Relaxed structures: Fd-3m PrPt2(111) on Fd-3m Ti2C(111)

4 cells of PrPt2(111) on 3 of Ti2C(111), with [1-10] along [1-21]; the film is strained by −4.0% and −4.0% in the plane and +4.0% along its normal. The learned potential PET-MAD placed the film on the substrate, for up to three pairs of terminations. DFT then relaxed up to 6 Å on each side of the interface, with the rest of the substrate held and the rest of the film rigid, and the same atoms of each slab alone.

The interface (36 C, 24 Pr, 48 Pt and 72 Ti atoms), relaxed in r2SCAN+rVV10:
180
Lattice="0 10.5473 0 -9.1342 -5.2736 0 0 0 43.2" pbc="T T F"
C -3.045 -1.753 7.187
C -6.09 3.521 7.187
C 0 3.521 7.187
Ti -7.718 -2.574 8.266
Ti -4.465 -2.575 8.264
Ti -3.048 -0.113 8.266
Ti -7.51 2.699 8.264
Ti -4.673 2.699 8.266
Ti -1.421 2.699 8.264
Ti -6.092 5.16 8.266
Ti -0.003 5.16 8.266
Ti -1.628 7.973 8.266
Ti -6.096 0.003 8.378
Ti -0.007 0.003 8.378
Ti -3.051 5.277 8.378
C -7.617 -0.878 9.498
C -4.568 -0.879 9.495
C -1.528 -0.878 9.498
C -6.091 1.763 9.496
C -0.002 1.763 9.496
C -7.612 4.394 9.495
C -4.573 4.396 9.498
C -1.523 4.394 9.495
C -3.047 7.037 9.496
Ti -7.678 -4.43 10.697
Ti -3.048 -1.754 10.684
Ti -6.092 -1.679 10.697
Ti -7.55 0.845 10.7
Ti -4.634 0.844 10.697
Ti -1.461 0.845 10.7
Ti -6.093 3.519 10.684
Ti -0.004 3.519 10.684
Ti -3.047 3.595 10.697
Ti -4.506 6.118 10.7
Ti -1.589 6.118 10.697
Ti -0.003 8.868 10.697
C -6.089 0 11.953
C 0 0 11.953
C -3.044 5.274 11.953
Ti -7.54 -0.837 13.21
Ti -4.639 -0.837 13.21
Ti -1.45 -0.837 13.21
Ti -6.089 1.675 13.21
Ti 0 1.675 13.21
Ti -7.684 4.436 13.21
Ti -4.495 4.436 13.21
Ti -1.595 4.436 13.21
Ti -3.045 6.948 13.21
Ti -6.089 -3.516 13.269
Ti -3.045 1.758 13.269
Ti 0 7.032 13.269
C -7.612 -4.395 14.423
C -6.089 -1.758 14.423
C -7.612 0.879 14.423
C -4.567 0.879 14.423
C -1.522 0.879 14.423
C -3.045 3.516 14.423
C -4.567 6.153 14.423
C -1.522 6.153 14.423
C 0 8.789 14.423
Ti -7.54 -2.679 15.637
Ti -4.639 -2.679 15.637
Ti -6.089 0 15.578
Ti 0 0 15.578
Ti -3.045 0.083 15.637
Ti -7.684 2.595 15.637
Ti -4.495 2.595 15.637
Ti -1.595 2.595 15.637
Ti -3.045 5.274 15.578
Ti -6.089 5.357 15.637
Ti 0 5.357 15.637
Ti -1.45 7.869 15.637
C -9.131 1.763 16.903
C -3.053 1.757 16.903
C -6.087 7.025 16.904
Ti -6.086 -1.851 18.163
Ti -3.048 -1.76 18.231
Ti -7.681 0.925 18.17
Ti -4.5 0.92 18.187
Ti -1.605 0.917 18.16
Ti -9.127 3.431 18.189
Ti -3.056 3.428 18.171
Ti -6.091 3.513 18.215
Ti -0.004 3.51 18.241
Ti -7.534 6.182 18.171
Ti -4.64 6.185 18.186
Ti -1.446 6.197 18.16
C -7.625 -2.654 19.375
C -9.117 -0.008 19.375
C -3.066 -0.013 19.389
C -7.61 2.629 19.398
C -4.57 2.637 19.397
C -1.532 2.649 19.377
C -6.092 5.268 19.397
C -4.551 7.894 19.39
C -1.524 7.928 19.387
Ti -6.094 -3.479 20.536
Ti -3.01 1.735 20.537
Ti -0.037 7.002 20.537
Ti -7.643 -0.98 20.595
Ti -4.585 -0.96 20.576
Ti -1.589 -0.835 20.577
Ti -0.069 1.82 20.596
Ti -6.095 1.856 20.576
Ti -7.524 4.346 20.574
Ti -4.655 4.336 20.58
Ti -1.434 4.414 20.591
Ti -2.972 7.054 20.574
Pt -6.077 -1.767 22.639
Pt -1.524 0.863 22.637
Pt -6.088 3.513 22.65
Pt -1.52 6.159 22.638
Pr -7.621 -4.394 23.321
Pr -7.606 0.863 23.322
Pr -3.033 3.518 23.319
Pr -3.047 8.782 23.341
Pt -3.054 0.905 25.048
Pt -7.619 -1.735 25.057
Pt -5.304 -0.461 25.062
Pt -5.359 2.172 25.052
Pt -0.738 2.175 25.066
Pt -7.616 3.551 25.05
Pt -5.294 4.814 25.052
Pt -0.792 4.811 25.064
Pt -3.046 6.184 25.061
Pt -5.36 7.445 25.057
Pt -0.724 7.449 25.05
Pt -0.792 10.084 25.061
Pr -7.608 0.866 26.693
Pr -3.047 3.502 26.691
Pr -7.61 6.136 26.693
Pr -3.041 8.777 26.696
Pt -9.132 -1.77 27.371
Pt -4.565 0.868 27.371
Pt -9.133 3.5 27.371
Pt -4.566 6.141 27.371
Pr -6.083 3.508 27.949
Pr -1.515 6.145 27.949
Pr -6.083 -1.767 27.95
Pr -1.517 0.873 27.951
Pt -8.361 -3.08 29.669
Pt -8.363 -0.444 29.668
Pt -3.794 -0.443 29.669
Pt -6.079 0.874 29.672
Pt -8.361 2.194 29.669
Pt -3.796 2.193 29.668
Pt -1.512 3.511 29.672
Pt -8.363 4.83 29.668
Pt -3.794 4.831 29.669
Pt -6.079 6.148 29.672
Pt -3.796 7.467 29.668
Pt -1.512 8.784 29.672
Pr -6.082 -1.759 31.386
Pr -1.515 0.877 31.386
Pr -6.082 3.514 31.386
Pr -1.515 6.151 31.386
Pt -7.606 0.877 31.993
Pt -3.039 3.514 31.993
Pt -7.606 6.15 31.993
Pt -3.039 8.787 31.993
Pr -9.126 -1.76 32.624
Pr -4.559 0.877 32.624
Pr -9.126 3.514 32.624
Pr -4.559 6.151 32.624
Pt -9.121 -4.399 34.396
Pt -6.829 -3.079 34.389
Pt -4.554 -1.762 34.396
Pt -6.831 -0.45 34.378
Pt -2.262 -0.442 34.389
Pt -9.121 0.875 34.396
Pt -6.829 2.195 34.389
Pt -2.264 2.187 34.378
Pt -4.554 3.512 34.396
Pt -6.831 4.823 34.378
Pt -2.262 4.832 34.389
Pt -2.264 7.46 34.378
Pr -9.124 -1.757 35.972
Pr -4.557 0.88 35.972
Pr -9.124 3.516 35.972
Pr -4.557 6.153 35.972

The strained slab of Fd-3m PrPt2(111) alone (24 Pr and 48 Pt atoms), relaxed in r2SCAN+rVV10:
72
Lattice="0 10.5473 0 -9.1342 -5.2736 0 0 0 26.88" pbc="T T F"
Pt -6.093 -1.783 6.886
Pt -1.526 0.854 6.886
Pt -6.093 3.491 6.886
Pt -1.526 6.127 6.886
Pr -7.607 0.871 7.213
Pr -3.039 3.508 7.213
Pr -7.606 6.145 7.213
Pr -3.039 8.782 7.213
Pt -7.611 -1.785 9.155
Pt -5.336 -0.465 9.155
Pt -3.043 0.852 9.155
Pt -5.332 2.179 9.156
Pt -0.769 2.171 9.155
Pt -7.611 3.489 9.155
Pt -5.336 4.808 9.155
Pt -0.765 4.816 9.156
Pt -3.043 6.125 9.155
Pt -0.769 7.445 9.155
Pt -5.332 7.453 9.156
Pt -0.765 10.089 9.156
Pr -7.619 0.849 10.749
Pr -3.052 3.486 10.749
Pr -7.619 6.123 10.749
Pr -3.052 8.759 10.749
Pt -4.569 0.858 11.438
Pt -0.002 3.495 11.438
Pt -4.569 6.131 11.438
Pt -0.002 8.768 11.438
Pr -6.089 -1.776 12.054
Pr -1.522 0.861 12.054
Pr -6.089 3.497 12.054
Pr -1.522 6.134 12.054
Pt -8.372 -3.096 13.745
Pt -8.374 -0.461 13.745
Pt -3.805 -0.46 13.745
Pt -6.091 0.857 13.748
Pt -8.372 2.177 13.745
Pt -3.807 2.176 13.745
Pt -1.523 3.494 13.748
Pt -8.374 4.813 13.745
Pt -3.805 4.814 13.745
Pt -6.091 6.131 13.748
Pt -3.807 7.45 13.745
Pt -1.523 8.768 13.748
Pr -6.093 -1.776 15.462
Pr -1.526 0.861 15.462
Pr -6.093 3.498 15.462
Pr -1.526 6.134 15.462
Pt -7.617 0.86 16.07
Pt -3.05 3.497 16.07
Pt -7.617 6.134 16.07
Pt -3.05 8.771 16.07
Pr -4.57 0.86 16.7
Pr -0.003 3.497 16.7
Pr -4.57 6.134 16.7
Pr -0.003 8.771 16.7
Pt -9.132 -4.416 18.472
Pt -6.84 -3.095 18.465
Pt -4.565 -1.779 18.472
Pt -6.843 -0.467 18.455
Pt -2.273 -0.459 18.465
Pt -9.132 0.858 18.472
Pt -6.84 2.178 18.465
Pt -2.276 2.17 18.455
Pt -4.565 3.495 18.472
Pt -6.843 4.807 18.455
Pt -2.273 4.815 18.465
Pt -2.276 7.443 18.455
Pr -4.568 0.863 20.048
Pr -0.001 3.5 20.048
Pr -4.568 6.137 20.048
Pr -0.001 8.773 20.048

The interface (36 C, 24 Pr, 48 Pt and 72 Ti atoms), relaxed in r2SCAN+rVV10:
180
Lattice="0 10.5473 0 -9.1342 -5.2736 0 0 0 40.96" pbc="T T F"
Ti -7.553 -4.36 6.546
Ti -6.091 -1.828 6.547
Ti -7.676 0.916 6.547
Ti -4.508 0.913 6.546
Ti -1.586 0.916 6.547
Ti -3.046 3.446 6.547
Ti -4.631 6.19 6.547
Ti -1.464 6.187 6.546
Ti -0.002 8.72 6.547
Ti -3.051 -1.759 6.582
Ti -6.096 3.515 6.582
Ti -0.007 3.515 6.582
C -7.617 -2.636 7.704
C -4.568 -2.636 7.707
C -3.046 -0.001 7.704
C -7.613 2.637 7.707
C -4.573 2.638 7.704
C -1.523 2.637 7.707
C -6.091 5.273 7.704
C -0.001 5.273 7.704
C -1.528 7.911 7.704
Ti -6.093 -3.513 8.884
Ti -7.68 -0.916 8.916
Ti -4.503 -0.915 8.919
Ti -1.591 -0.916 8.916
Ti -6.09 1.838 8.917
Ti -3.049 1.761 8.884
Ti -0.001 1.838 8.917
Ti -7.547 4.359 8.919
Ti -4.635 4.357 8.916
Ti -1.458 4.359 8.919
Ti -0.004 7.034 8.884
Ti -3.045 7.111 8.917
C -3.044 -1.758 10.177
C -6.089 3.516 10.177
C 0 3.516 10.177
Ti -7.684 -2.595 11.43
Ti -4.495 -2.595 11.43
Ti -3.045 -0.083 11.43
Ti -7.54 2.679 11.43
Ti -4.639 2.679 11.43
Ti -1.45 2.679 11.43
Ti -6.089 5.19 11.43
Ti 0 5.19 11.43
Ti -1.595 7.952 11.43
Ti -6.089 0 11.489
Ti 0 0 11.489
Ti -3.045 5.274 11.489
C -7.612 -0.879 12.644
C -4.567 -0.879 12.644
C -1.522 -0.879 12.644
C -6.089 1.758 12.644
C 0 1.758 12.644
C -7.612 4.395 12.644
C -4.567 4.395 12.644
C -1.522 4.395 12.644
C -3.045 7.032 12.644
Ti -3.045 -1.758 13.798
Ti -6.089 3.516 13.798
Ti 0 3.516 13.798
Ti -7.684 -4.436 13.857
Ti -6.089 -1.674 13.857
Ti -7.54 0.837 13.857
Ti -4.639 0.837 13.857
Ti -1.45 0.837 13.857
Ti -3.045 3.599 13.857
Ti -4.495 6.111 13.857
Ti -1.595 6.111 13.857
Ti 0 8.873 13.857
C -6.098 -0.008 15.13
C -0.002 0.011 15.13
C -3.034 5.27 15.13
Ti -6.111 -3.506 16.426
Ti -4.638 -0.851 16.381
Ti -7.534 -0.843 16.421
Ti -1.456 -0.833 16.383
Ti -9.133 1.732 16.424
Ti -6.087 1.676 16.375
Ti -0.003 1.672 16.422
Ti -3.025 1.77 16.425
Ti -7.679 4.433 16.372
Ti -4.496 4.433 16.376
Ti -1.593 4.439 16.417
Ti -3.034 6.952 16.384
C -4.551 0.884 17.546
C -4.58 6.161 17.549
C 0 8.771 17.547
C -7.619 -4.398 17.628
C -6.098 -1.76 17.635
C -7.606 0.87 17.629
C -1.516 0.884 17.635
C -3.041 3.523 17.63
C -1.518 6.143 17.633
Ti -6.016 0.047 18.766
Ti -3.074 0.074 18.765
Ti -7.676 2.615 18.756
Ti -4.516 2.586 18.753
Ti -9.123 5.184 18.768
Ti -6.074 5.34 18.758
Ti -3.118 5.308 18.767
Ti -4.62 7.849 18.768
Ti -1.443 7.894 18.765
Ti -7.529 -2.716 18.9
Ti -9.111 0.109 18.897
Ti -1.631 2.602 18.898
C -3.117 1.736 19.959
C -9.112 1.834 19.959
C -6.04 6.974 19.962
Pt -9.128 -1.755 20.94
Pt -4.632 0.921 21.112
Pt -9.06 3.56 21.108
Pt -4.565 6.073 21.108
Pr -6.08 3.518 21.627
Pr -6.105 -1.76 21.698
Pr -1.506 0.907 21.699
Pr -1.5 6.131 21.697
Pt -8.321 -3.046 23.441
Pt -3.817 -0.45 23.434
Pt -8.42 -0.415 23.428
Pt -6.122 0.856 23.391
Pt -1.514 3.46 23.428
Pt -3.77 4.804 23.383
Pt -8.355 4.873 23.384
Pt -3.782 7.456 23.44
Pt -1.512 8.811 23.443
Pt -8.367 2.223 23.506
Pt -3.824 2.179 23.506
Pt -6.056 6.141 23.513
Pr -6.083 -1.754 25.094
Pr -1.514 0.865 25.092
Pr -6.085 3.511 25.058
Pr -1.532 6.144 25.091
Pt -3.041 8.787 25.748
Pt -7.578 0.859 25.754
Pt -3.044 3.546 25.752
Pt -7.637 6.128 25.755
Pr -9.131 -1.758 26.339
Pr -4.552 0.89 26.34
Pr -9.119 3.504 26.336
Pr -4.575 6.154 26.341
Pt -9.126 -4.391 28.054
Pt -6.842 -3.072 28.051
Pt -4.558 -1.754 28.054
Pt -6.84 -0.435 28.052
Pt -2.275 -0.436 28.051
Pt -9.126 0.882 28.054
Pt -6.842 2.201 28.051
Pt -2.273 2.202 28.052
Pt -4.558 3.519 28.054
Pt -6.84 4.839 28.052
Pt -2.275 4.838 28.051
Pt -2.273 7.476 28.052
Pr -9.128 -1.751 29.769
Pr -4.561 0.886 29.769
Pr -9.128 3.523 29.769
Pr -4.561 6.159 29.769
Pt -6.085 -1.752 30.376
Pt -1.518 0.885 30.376
Pt -6.085 3.522 30.376
Pt -1.518 6.159 30.376
Pr -7.605 -4.388 31.007
Pr -3.038 -1.751 31.007
Pr -7.605 0.885 31.007
Pr -3.038 3.522 31.007
Pt -7.6 -1.754 32.779
Pt -5.308 -0.433 32.772
Pt -3.033 0.883 32.779
Pt -5.31 2.195 32.761
Pt -0.741 2.203 32.772
Pt -7.6 3.52 32.779
Pt -5.308 4.84 32.772
Pt -0.743 4.832 32.761
Pt -3.033 6.157 32.779
Pt -5.31 7.468 32.761
Pt -0.741 7.477 32.772
Pt -0.743 10.105 32.761
Pr -7.603 -4.386 34.355
Pr -3.036 -1.749 34.355
Pr -7.603 0.888 34.355
Pr -3.036 3.525 34.355

The interface (36 C, 24 Pr, 48 Pt and 72 Ti atoms), relaxed in r2SCAN+rVV10:
180
Lattice="0 10.5473 0 -9.1342 -5.2736 0 0 0 40.96" pbc="T T F"
C -3.045 -1.753 6.573
C -6.09 3.521 6.573
C 0 3.521 6.573
Ti -7.718 -2.574 7.653
Ti -4.465 -2.575 7.651
Ti -3.048 -0.113 7.653
Ti -7.51 2.699 7.651
Ti -4.673 2.699 7.653
Ti -1.421 2.699 7.651
Ti -6.092 5.16 7.653
Ti -0.003 5.16 7.653
Ti -1.628 7.973 7.653
Ti -6.096 0.003 7.764
Ti -0.007 0.003 7.764
Ti -3.051 5.277 7.764
C -7.617 -0.878 8.884
C -4.568 -0.879 8.882
C -1.528 -0.878 8.884
C -6.091 1.763 8.883
C -0.002 1.763 8.883
C -7.612 4.394 8.882
C -4.573 4.396 8.884
C -1.523 4.394 8.882
C -3.047 7.037 8.883
Ti -7.678 -4.43 10.084
Ti -3.048 -1.754 10.071
Ti -6.092 -1.679 10.083
Ti -7.55 0.845 10.087
Ti -4.634 0.844 10.084
Ti -1.461 0.845 10.087
Ti -6.093 3.519 10.071
Ti -0.004 3.519 10.071
Ti -3.047 3.595 10.083
Ti -4.506 6.118 10.087
Ti -1.589 6.118 10.084
Ti -0.003 8.868 10.083
C -6.089 0 11.339
C 0 0 11.339
C -3.044 5.274 11.339
Ti -7.54 -0.837 12.596
Ti -4.639 -0.837 12.596
Ti -1.45 -0.837 12.596
Ti -6.089 1.675 12.596
Ti 0 1.675 12.596
Ti -7.684 4.436 12.596
Ti -4.495 4.436 12.596
Ti -1.595 4.436 12.596
Ti -3.045 6.948 12.596
Ti -6.089 -3.516 12.655
Ti -3.045 1.758 12.655
Ti 0 7.032 12.655
C -7.612 -4.395 13.81
C -6.089 -1.758 13.81
C -7.612 0.879 13.81
C -4.567 0.879 13.81
C -1.522 0.879 13.81
C -3.045 3.516 13.81
C -4.567 6.153 13.81
C -1.522 6.153 13.81
C 0 8.789 13.81
Ti -7.54 -2.679 15.023
Ti -4.639 -2.679 15.023
Ti -6.089 0 14.964
Ti 0 0 14.964
Ti -3.045 0.083 15.023
Ti -7.684 2.595 15.023
Ti -4.495 2.595 15.023
Ti -1.595 2.595 15.023
Ti -3.045 5.274 14.964
Ti -6.089 5.357 15.023
Ti 0 5.357 15.023
Ti -1.45 7.869 15.023
C -3.05 1.757 16.291
C -6.087 7.028 16.291
C 0 7.035 16.292
Ti -6.087 -1.848 17.553
Ti -3.047 -1.758 17.63
Ti -7.684 0.927 17.566
Ti -4.499 0.922 17.563
Ti -1.601 0.92 17.551
Ti -9.129 3.432 17.562
Ti -3.052 3.427 17.566
Ti -6.093 3.515 17.599
Ti 0 3.516 17.616
Ti -7.53 6.188 17.565
Ti -4.639 6.187 17.56
Ti -1.447 6.196 17.553
C -7.624 -2.64 18.761
C -9.129 -0.011 18.764
C -3.064 -0.003 18.771
C -4.58 2.626 18.772
C -1.517 2.645 18.762
C -7.618 2.651 18.776
C -6.075 5.269 18.774
C -4.555 7.892 18.77
C -1.517 7.926 18.768
Ti -6.117 -3.483 19.922
Ti -3.003 1.764 19.921
Ti -0.018 6.991 19.921
Ti -4.535 -0.991 19.989
Ti -7.613 -0.93 19.967
Ti -1.636 -0.856 19.989
Ti -6.13 1.844 19.951
Ti -0.041 1.782 19.966
Ti -4.623 4.317 19.951
Ti -7.52 4.386 19.951
Ti -1.481 4.415 19.968
Ti -2.968 7.117 19.991
Pt -6.094 -1.768 22
Pt -1.523 0.887 22.001
Pt -6.085 3.51 22.002
Pt -1.507 6.148 21.999
Pr -4.569 0.882 22.591
Pr -9.123 3.527 22.591
Pr 0 3.516 22.642
Pr -4.561 6.142 22.593
Pr -3.035 -1.749 23.42
Pr -7.604 -4.378 23.462
Pr -7.602 0.879 23.463
Pr -3.027 3.53 23.469
Pt -5.303 -3.038 25.194
Pt -7.582 -1.772 25.237
Pt -5.348 -0.433 25.2
Pt -0.736 -0.403 25.193
Pt -3.016 0.862 25.192
Pt -5.301 2.233 25.195
Pt -0.782 2.202 25.246
Pt -7.583 3.499 25.191
Pt -5.344 4.841 25.205
Pt -0.738 4.871 25.243
Pt -3.014 6.143 25.19
Pt -0.78 7.478 25.2
Pr -3.031 -1.744 26.858
Pr -7.596 0.899 26.883
Pr -3.04 3.532 26.886
Pr -7.596 6.159 26.88
Pt -9.122 -1.742 27.549
Pt -4.554 0.896 27.528
Pt -9.121 3.533 27.528
Pt -4.555 6.172 27.528
Pr -6.075 -1.74 28.137
Pr -1.508 0.897 28.137
Pr -6.075 3.534 28.137
Pr -1.508 6.171 28.137
Pt -8.355 -3.057 29.839
Pt -8.357 -0.421 29.839
Pt -3.788 -0.42 29.839
Pt -6.073 0.897 29.842
Pt -8.355 2.216 29.839
Pt -3.79 2.216 29.839
Pt -1.506 3.533 29.842
Pt -8.357 4.852 29.839
Pt -3.788 4.853 29.839
Pt -6.073 6.17 29.842
Pt -3.79 7.489 29.839
Pt -1.506 8.807 29.842
Pr -6.076 -1.738 31.591
Pr -1.509 0.898 31.591
Pr -6.076 3.535 31.591
Pr -1.509 6.172 31.591
Pt -7.6 -4.377 32.124
Pt -3.033 -1.74 32.124
Pt -7.6 0.896 32.124
Pt -3.033 3.533 32.124
Pr -9.124 -1.739 33.151
Pr -4.557 0.897 33.151
Pr -9.124 3.534 33.151
Pr -4.557 6.171 33.151
Pt -9.133 -4.377 34.432
Pt -6.829 -3.045 34.433
Pt -4.566 -1.741 34.432
Pt -6.829 -0.434 34.432
Pt -2.261 -0.409 34.433
Pt -9.133 0.896 34.432
Pt -6.829 2.228 34.433
Pt -2.262 2.203 34.432
Pt -4.566 3.533 34.432
Pt -6.829 4.84 34.432
Pt -2.261 4.865 34.433
Pt -2.262 7.476 34.432

The strained slab of Fd-3m PrPt2(111) alone (24 Pr and 48 Pt atoms), relaxed in r2SCAN+rVV10:
72
Lattice="0 10.5473 0 -9.1342 -5.2736 0 0 0 25.6" pbc="T T F"
Pr -4.598 0.856 6.772
Pr -0.03 3.494 6.766
Pr -4.596 6.13 6.769
Pr -0.03 8.771 6.769
Pt -6.121 -1.778 7.414
Pt -1.552 0.862 7.414
Pt -6.119 3.498 7.414
Pt -1.55 6.134 7.414
Pr -7.629 -4.394 8.125
Pr -3.061 -1.759 8.124
Pr -7.63 0.878 8.124
Pr -3.061 3.515 8.124
Pt -5.34 -0.435 9.73
Pt -0.772 2.2 9.734
Pt -5.344 4.838 9.734
Pt -0.776 7.473 9.736
Pt -5.341 -3.078 9.758
Pt -7.629 -1.755 9.763
Pt -0.774 -0.443 9.755
Pt -3.062 0.88 9.762
Pt -5.34 2.196 9.756
Pt -7.631 3.514 9.76
Pt -0.775 4.831 9.757
Pt -3.064 6.152 9.758
Pr -7.631 -4.404 11.483
Pr -3.064 -1.766 11.483
Pr -7.63 0.871 11.483
Pr -3.064 3.507 11.483
Pt -4.585 0.878 12.087
Pt -0.017 3.516 12.087
Pt -4.583 6.152 12.087
Pt -0.017 8.79 12.087
Pr -6.104 -1.755 12.693
Pr -1.537 0.882 12.693
Pr -6.104 3.519 12.693
Pr -1.537 6.155 12.693
Pt -8.384 -3.072 14.395
Pt -8.386 -0.437 14.394
Pt -3.817 -0.436 14.395
Pt -6.102 0.881 14.398
Pt -8.384 2.201 14.395
Pt -3.819 2.2 14.394
Pt -1.535 3.518 14.398
Pt -8.386 4.837 14.394
Pt -3.817 4.838 14.395
Pt -6.102 6.155 14.398
Pt -3.819 7.474 14.394
Pt -1.535 8.792 14.398
Pr -6.105 -1.754 16.147
Pr -1.538 0.883 16.147
Pr -6.105 3.52 16.147
Pr -1.538 6.157 16.147
Pt -7.629 -4.393 16.68
Pt -3.062 -1.756 16.68
Pt -7.629 0.881 16.68
Pt -3.062 3.518 16.68
Pr -4.586 0.882 17.706
Pr -0.019 3.519 17.706
Pr -4.586 6.156 17.706
Pr -0.019 8.793 17.706
Pt -6.858 -3.061 18.988
Pt -4.595 -1.756 18.987
Pt -6.858 -0.449 18.988
Pt -2.29 -0.424 18.988
Pt -0.027 0.881 18.987
Pt -6.858 2.213 18.988
Pt -2.291 2.187 18.988
Pt -4.595 3.518 18.987
Pt -6.858 4.824 18.988
Pt -2.29 4.85 18.988
Pt -0.027 6.155 18.987
Pt -2.291 7.461 18.988
